Relaxed structures: P63/mmc BN(0001) on R-3m CaUO4(01-12)

9 cells of BN(0001) on 2 of CaUO4(01-12), with [2-1-10] along [20-2-1]; the film is strained by +2.8% and −3.3% in the plane and +0.4% along its normal. The learned potential PET-MAD placed the film on the substrate, for up to three pairs of terminations. DFT then relaxed up to 6 Å on each side of the interface, with the rest of the substrate held and the rest of the film rigid, and the same atoms of each slab alone.

The strained slab of P63/mmc BN(0001) alone (54 B and 54 N atoms), relaxed in r2SCAN+rVV10:
108
Lattice="3.8572 6.286 0 -3.8572 6.286 0 0 0 30.24" pbc="T T F"
B -0.039 0.101 6.806
N -0.038 1.517 6.806
B -1.324 2.196 6.806
B 1.247 2.196 6.805
N -1.324 3.612 6.806
N 1.247 3.612 6.806
B -2.61 4.291 6.805
B -0.039 4.291 6.805
B 2.533 4.291 6.805
N -2.61 5.707 6.806
N -0.039 5.707 6.805
N 2.533 5.707 6.805
B -1.325 6.387 6.805
B 1.247 6.387 6.805
N -1.324 7.803 6.806
N 1.247 7.802 6.806
B -0.038 8.482 6.805
N -0.039 9.898 6.806
B -0.068 1.466 10.14
N 1.218 2.145 10.14
B -1.354 3.561 10.14
B 1.218 3.561 10.14
N -0.069 4.24 10.14
N 2.503 4.241 10.14
B -2.639 5.656 10.141
B -0.068 5.656 10.14
B 2.503 5.657 10.141
N -1.354 6.335 10.14
N 1.217 6.335 10.14
N 3.789 6.336 10.14
B -1.353 7.751 10.14
B 1.218 7.751 10.14
N -0.068 8.431 10.14
N 2.503 8.431 10.14
B -0.068 9.847 10.141
N 1.217 10.526 10.14
N -0.064 1.503 13.494
B 1.222 2.182 13.494
N -1.349 3.598 13.494
N 1.222 3.598 13.494
B -0.064 4.277 13.494
B 2.507 4.277 13.494
N -2.635 5.693 13.494
N -0.064 5.693 13.494
N 2.508 5.693 13.494
B -1.35 6.373 13.494
B 1.222 6.373 13.494
B 3.793 6.373 13.494
N -1.349 7.789 13.494
N 1.222 7.789 13.494
B -0.064 8.468 13.494
B 2.507 8.468 13.494
N -0.064 9.884 13.494
B 1.222 10.563 13.494
B -0.066 1.497 16.745
N 1.219 2.176 16.744
B -1.352 3.592 16.745
B 1.219 3.592 16.745
N -0.067 4.271 16.744
N 2.505 4.271 16.744
B -2.638 5.688 16.745
B -0.066 5.688 16.745
B 2.505 5.688 16.745
N -1.352 6.367 16.744
N 1.219 6.367 16.744
N 3.791 6.367 16.744
B -1.352 7.783 16.745
B 1.219 7.783 16.745
N -0.067 8.462 16.744
N 2.505 8.462 16.744
B -0.066 9.878 16.745
N 1.219 10.557 16.744
B -0.058 0.108 20.091
N -0.058 1.524 20.092
B -1.344 2.203 20.091
B 1.228 2.203 20.091
N -1.343 3.619 20.092
N 1.228 3.619 20.092
B -2.629 4.298 20.091
B -0.058 4.298 20.091
B 2.514 4.298 20.091
N -2.629 5.714 20.092
N -0.058 5.714 20.092
N 2.514 5.714 20.092
B -1.344 6.394 20.091
B 1.228 6.394 20.091
N -1.343 7.81 20.092
N 1.228 7.81 20.092
B -0.058 8.489 20.091
N -0.058 9.905 20.092
B -0.058 1.476 23.435
N 1.228 2.155 23.435
B -1.343 3.571 23.435
B 1.228 3.571 23.435
N -0.058 4.251 23.435
N 2.513 4.251 23.435
B -2.629 5.666 23.435
B -0.058 5.666 23.435
B 2.514 5.666 23.435
N -1.344 6.346 23.435
N 1.228 6.346 23.435
N 3.799 6.346 23.435
B -1.344 7.762 23.435
B 1.228 7.762 23.435
N -0.058 8.441 23.435
N 2.513 8.441 23.435
B -0.058 9.857 23.435
N 1.228 10.537 23.435
